Relaxed structures: P-4m2 InGaP2(100) [zincblende (110)] on Fm-3m PbS(100)

3 cells of InGaP2(100) on 4 of PbS(100), with [001] along [001]; the film is strained by +4.1% and −0.5% in the plane and −1.4% along its normal. The learned potential PET-MAD placed the film on the substrate, for up to three pairs of terminations. DFT then relaxed up to 6 Å on each side of the interface, with the rest of the substrate held and the rest of the film rigid, and the same atoms of each slab alone.

The strained slab of P-4m2 InGaP2(100) [zincblende (110)] alone (18 Ga, 18 In and 36 P atoms), relaxed in r2SCAN+rVV10:
72
Lattice="4.2033 4.2033 0 -8.4066 8.4066 0 0 0 35.84" pbc="T T F"
P 1.357 4.167 6.941
P -1.445 6.969 6.941
P -4.247 9.771 6.941
In 3.733 3.741 7.508
In 0.931 6.543 7.508
In -1.871 9.345 7.507
P 0.953 0.96 9.007
Ga 0.515 3.324 8.988
P -1.849 3.762 9.008
Ga -2.287 6.127 8.988
P -4.651 6.564 9.007
Ga -5.09 8.928 8.988
In 4.008 4.016 11.017
P 1.462 4.274 11.001
In 1.205 6.819 11.017
P -1.34 7.076 11.001
In -1.597 9.621 11.017
P -4.142 9.878 11.001
P 0.955 0.963 12.97
Ga 0.511 3.324 12.969
P -1.848 3.765 12.97
Ga -2.292 6.126 12.969
P -4.65 6.567 12.97
Ga -5.094 8.928 12.969
In 4.008 4.028 14.934
P 1.474 4.297 14.934
In 1.206 6.831 14.934
P -1.329 7.099 14.934
In -1.597 9.633 14.934
P -4.131 9.901 14.934
P 0.955 0.963 16.9
Ga 0.511 3.324 16.899
P -1.848 3.765 16.9
Ga -2.292 6.126 16.899
P -4.65 6.567 16.9
Ga -5.094 8.928 16.899
In 4.008 4.028 18.864
P 1.474 4.297 18.864
In 1.206 6.831 18.864
P -1.329 7.099 18.864
In -1.597 9.633 18.864
P -4.131 9.901 18.864
P 0.955 0.963 20.83
Ga 0.511 3.324 20.829
P -1.848 3.765 20.83
Ga -2.292 6.126 20.829
P -4.65 6.567 20.83
Ga -5.094 8.928 20.829
In 4.008 4.028 22.794
P 1.474 4.297 22.794
In 1.206 6.831 22.794
P -1.329 7.099 22.794
In -1.597 9.633 22.794
P -4.131 9.901 22.794
Ga 0.496 3.312 24.725
Ga -2.306 6.114 24.725
Ga -5.108 8.916 24.725
P 0.932 0.945 24.787
P -1.87 3.747 24.787
P -4.672 6.55 24.787
P 1.491 4.304 26.676
P -1.312 7.106 26.676
P -4.114 9.908 26.676
In 4.018 4.028 26.837
In 1.216 6.83 26.837
In -1.586 9.632 26.837
Ga 0.25 3.064 28.224
Ga -2.552 5.867 28.224
Ga -5.354 8.669 28.224
P 0.894 0.906 28.906
P -1.908 3.708 28.906
P -4.71 6.51 28.906

The interface (18 Ga, 18 In, 36 P, 32 Pb and 32 S atoms), relaxed in r2SCAN+rVV10:
136
Lattice="4.2033 4.2033 0 -8.4066 8.4066 0 0 0 60.48" pbc="T T F"
S 0.006 0.008 7.502
Pb -2.097 2.104 7.456
S -4.197 4.211 7.502
S 0.006 4.211 7.502
Pb -6.301 6.307 7.456
Pb -2.097 6.307 7.456
S -4.197 8.414 7.502
Pb -6.3 10.511 7.456
S -2.096 2.099 10.233
S -6.3 6.302 10.233
S -2.096 6.302 10.233
S -6.3 10.505 10.233
Pb -4.201 4.201 10.277
Pb 0.003 4.201 10.277
Pb -8.404 8.404 10.277
Pb -4.201 8.404 10.277
S 0 0 13.386
Pb -2.102 2.102 13.386
Pb 2.102 2.102 13.386
S -4.203 4.203 13.386
S 0 4.203 13.386
Pb -6.305 6.305 13.386
Pb -2.102 6.305 13.386
S -4.203 8.407 13.386
Pb 0 0 16.358
S -2.102 2.102 16.358
S 2.102 2.102 16.358
Pb -4.203 4.203 16.358
Pb 0 4.203 16.358
S -6.305 6.305 16.358
S -2.102 6.305 16.358
Pb -4.203 8.407 16.358
S 0 0 19.331
Pb -2.102 2.102 19.331
Pb 2.102 2.102 19.331
S -4.203 4.203 19.331
S 0 4.203 19.331
Pb -6.305 6.305 19.331
Pb -2.102 6.305 19.331
S -4.203 8.407 19.331
Pb 0 0 22.303
S -2.102 2.102 22.303
S 2.102 2.102 22.303
Pb -4.203 4.203 22.303
Pb 0 4.203 22.303
S -6.305 6.305 22.303
S -2.102 6.305 22.303
Pb -4.203 8.407 22.303
Pb -2.054 2.127 25.171
Pb 2.094 2.122 25.344
S -0.053 4.157 25.31
Pb -6.292 6.354 25.318
S -4.157 8.417 25.306
S 4.14 4.229 25.37
Pb -2.085 6.291 25.356
S -0.032 8.384 25.461
S -2.153 6.199 28.146
S -6.287 10.392 28.062
Pb 0.109 0.111 28.233
Pb -4.257 4.4 28.239
S -6.199 6.351 28.183
Pb -4.188 8.54 28.225
Pb 0.004 4.508 28.603
S -1.557 2.298 29.206
P 2.832 3.257 31.089
P -2.89 8.782 31.124
P -0.042 5.933 31.194
Ga 2.325 5.598 31.365
Ga -0.725 8.102 31.704
Ga -3.469 10.975 31.76
In 1.705 2.162 33.1
In -1.139 4.86 33.201
In -3.938 7.654 33.175
P -0.825 2.366 33.254
P -3.679 5.123 33.273
P -6.439 8.018 33.297
P 2.804 3.219 35.179
Ga 2.385 5.582 35.198
P 0.008 6.019 35.188
Ga -0.453 8.367 35.243
P -2.806 8.819 35.181
Ga -3.246 11.193 35.23
In 1.671 2.085 37.167
P -0.863 2.353 37.167
In -1.131 4.887 37.167
P -3.665 5.155 37.167
In -3.933 7.689 37.167
P -6.468 7.958 37.167
P 2.821 3.223 39.133
Ga 2.377 5.584 39.132
P 0.019 6.025 39.133
Ga -0.425 8.386 39.132
P -2.783 8.827 39.133
Ga -3.227 11.188 39.132
In 1.671 2.085 41.097
P -0.863 2.353 41.097
In -1.131 4.887 41.097
P -3.665 5.155 41.097
In -3.933 7.689 41.097
P -6.468 7.958 41.097
P 2.821 3.223 43.063
Ga 2.377 5.584 43.062
P 0.019 6.025 43.063
Ga -0.425 8.386 43.062
P -2.783 8.827 43.063
Ga -3.227 11.188 43.062
In 1.671 2.085 45.027
P -0.863 2.353 45.027
In -1.131 4.887 45.027
P -3.665 5.155 45.027
In -3.933 7.689 45.027
P -6.468 7.958 45.027
P 2.821 3.223 46.993
Ga 2.377 5.584 46.992
P 0.019 6.025 46.993
Ga -0.425 8.386 46.992
P -2.783 8.827 46.993
Ga -3.227 11.188 46.992
In 1.668 2.07 48.932
In -1.134 4.872 48.932
In -3.936 7.674 48.932
P -0.879 2.323 48.964
P -3.682 5.125 48.964
P -6.484 7.928 48.964
P 2.814 3.206 50.949
P 0.012 6.008 50.949
P -2.79 8.811 50.949
Ga 2.372 5.566 50.971
Ga -0.43 8.369 50.971
Ga -3.232 11.171 50.971
In 1.391 1.79 52.451
In -1.411 4.593 52.451
In -4.213 7.395 52.451
P -0.982 2.218 53.027
P -3.784 5.021 53.027
P -6.586 7.823 53.027

The strained slab of P-4m2 InGaP2(100) [zincblende (110)] alone (18 Ga, 18 In and 36 P atoms), relaxed in r2SCAN+rVV10:
72
Lattice="4.2033 4.2033 0 -8.4066 8.4066 0 0 0 35.84" pbc="T T F"
P 2.755 3.167 6.926
P -0.047 5.969 6.926
P -2.85 8.771 6.926
Ga 2.1 5.314 7.628
Ga -0.702 8.116 7.629
Ga -3.505 10.918 7.628
In 1.677 2.089 8.996
In -1.125 4.892 8.997
In -3.928 7.694 8.997
P -0.85 2.365 9.163
P -3.652 5.167 9.163
P -6.455 7.969 9.163
P 2.793 3.206 11.05
P -0.009 6.009 11.05
P -2.811 8.811 11.05
Ga 2.357 5.572 11.114
Ga -0.445 8.375 11.114
Ga -3.247 11.177 11.114
In 1.664 2.081 13.046
P -0.87 2.349 13.046
In -1.138 4.883 13.046
P -3.673 5.152 13.046
In -3.941 7.686 13.046
P -6.475 7.954 13.046
P 2.814 3.219 15.011
Ga 2.37 5.58 15.011
P 0.012 6.021 15.011
Ga -0.432 8.382 15.011
P -2.791 8.823 15.011
Ga -3.234 11.184 15.011
In 1.664 2.081 16.976
P -0.87 2.349 16.976
In -1.138 4.883 16.976
P -3.673 5.152 16.976
In -3.941 7.686 16.976
P -6.475 7.954 16.976
P 2.814 3.219 18.941
Ga 2.37 5.58 18.941
P 0.012 6.021 18.941
Ga -0.432 8.382 18.941
P -2.791 8.823 18.941
Ga -3.234 11.184 18.941
In 1.664 2.081 20.906
P -0.87 2.349 20.906
In -1.138 4.883 20.906
P -3.673 5.152 20.906
In -3.941 7.686 20.906
P -6.475 7.954 20.906
P 2.814 3.219 22.871
Ga 2.37 5.58 22.871
P 0.012 6.021 22.871
Ga -0.432 8.382 22.871
P -2.791 8.823 22.871
Ga -3.234 11.184 22.871
In 1.661 2.066 24.81
P -0.887 2.319 24.843
In -1.141 4.868 24.81
P -3.689 5.122 24.843
In -3.943 7.67 24.81
P -6.491 7.924 24.843
P 2.807 3.202 26.828
Ga 2.365 5.563 26.85
P 0.005 6.005 26.828
Ga -0.437 8.365 26.85
P -2.798 8.807 26.828
Ga -3.239 11.167 26.85
In 1.384 1.787 28.33
In -1.418 4.589 28.33
In -4.221 7.391 28.33
P -0.989 2.215 28.906
P -3.791 5.017 28.906
P -6.593 7.819 28.906
